Relaxed surfaces of PbZrO4 (P21212)

Miller indices refer to the conventional cell with roughly a = 5.4 Å, b = 5.0 Å, c = 5.9 Å. A slab's termination, or an adsorbate's site, needn't be the most stable one. Unless it was free, the lattice is the bulk crystal's, which may come from another functional.

A (010) slab (24 O, 6 Pb and 6 Zr atoms), relaxed in r2SCAN:
36
Lattice="5.2427 0 0 0 5.7272 0 0 0 30.5614" pbc="T T F"
O 1.462 2.822 7.516
O 2.193 1.545 7.704
Pb 5.171 0.26 8.745
Zr 2.342 2.764 9.315
O 1.194 4.551 10.039
O 3.837 3.999 10.062
O 3.587 1.282 10.25
O 0.902 1.769 10.31
Zr 5.097 3.11 11.446
Pb 2.55 5.541 11.392
O 1.619 3.653 12.471
O 4.305 4.89 12.494
O 1.716 0.878 13.005
O 4.21 2.107 12.966
Pb 5.152 0.312 14.046
Zr 2.488 2.682 14.034
O 1.021 4.609 15.203
O 1.006 1.897 15.258
O 3.627 3.83 15.304
O 3.643 1.118 15.359
Zr 5.109 3.045 16.527
Pb 2.531 5.415 16.515
O 1.589 3.62 17.595
O 4.337 4.85 17.557
O 1.683 0.837 18.067
O 4.24 2.075 18.091
Zr 2.475 2.617 19.115
Pb 5.171 0.186 19.169
O 3.523 3.958 20.251
O 0.965 4.445 20.311
O 3.815 1.176 20.522
O 1.215 1.728 20.499
Zr 4.963 2.963 21.247
Pb 2.55 5.467 21.816
O 4.814 4.183 22.858
O 4.084 2.905 23.045

A (111) slab (32 O, 8 Pb and 8 Zr atoms), relaxed in r2SCAN with the first 20 atoms held:
48
Lattice="7.3165 0 0 3.5598 6.7951 0 0 0 26.5506" pbc="T T F"
O 3.494 2.812 11.027
O 7.382 2.503 11.51
Zr 5.438 3.233 11.636
Pb 7.218 6.543 11.58
Zr 9.096 3.562 11.846
Pb 7.316 0.252 11.902
O 5.308 0.989 12.062
O 2.009 0.707 12.503
O 3.342 5.056 12.595
O 7.534 4.87 12.886
O 5.198 3.211 13.664
O 2.119 3.096 13.844
O 7.251 0.844 14.109
O 3.822 0.535 14.592
Zr 1.878 1.265 14.718
Pb 3.658 4.575 14.662
Zr 5.537 1.594 14.928
Pb 7.316 5.079 14.984
O 5.308 5.816 15.144
O 9.325 5.534 15.585
O 1.417 0.29 7.526
O 5.652 0.243 7.714
O 7.077 4.838 7.881
O 3.577 4.408 8.249
Pb 7.212 1.487 8.412
Zr 8.888 5.25 8.545
Zr 5.372 5.52 8.684
O 8.804 2.916 8.77
Pb 3.532 2.269 8.868
O 5.595 2.67 9.307
O 3.375 0.25 9.503
O 3.812 6.749 9.865
O 8.754 5.155 10.563
O 5.729 5.025 10.741
O 7.002 3.117 15.782
O 3.817 2.835 15.902
O 1.537 1.239 16.686
O 5.629 1.13 16.901
O 7.278 5.726 17.258
O 3.875 5.152 17.59
Zr 9.37 6.037 17.675
Pb 7.285 2.539 17.907
Zr 5.501 6.524 17.907
Pb 3.719 2.896 18.035
O 9.031 3.828 18.265
O 7.316 0.535 18.747
O 5.619 3.493 18.785
O 3.071 1.089 18.915
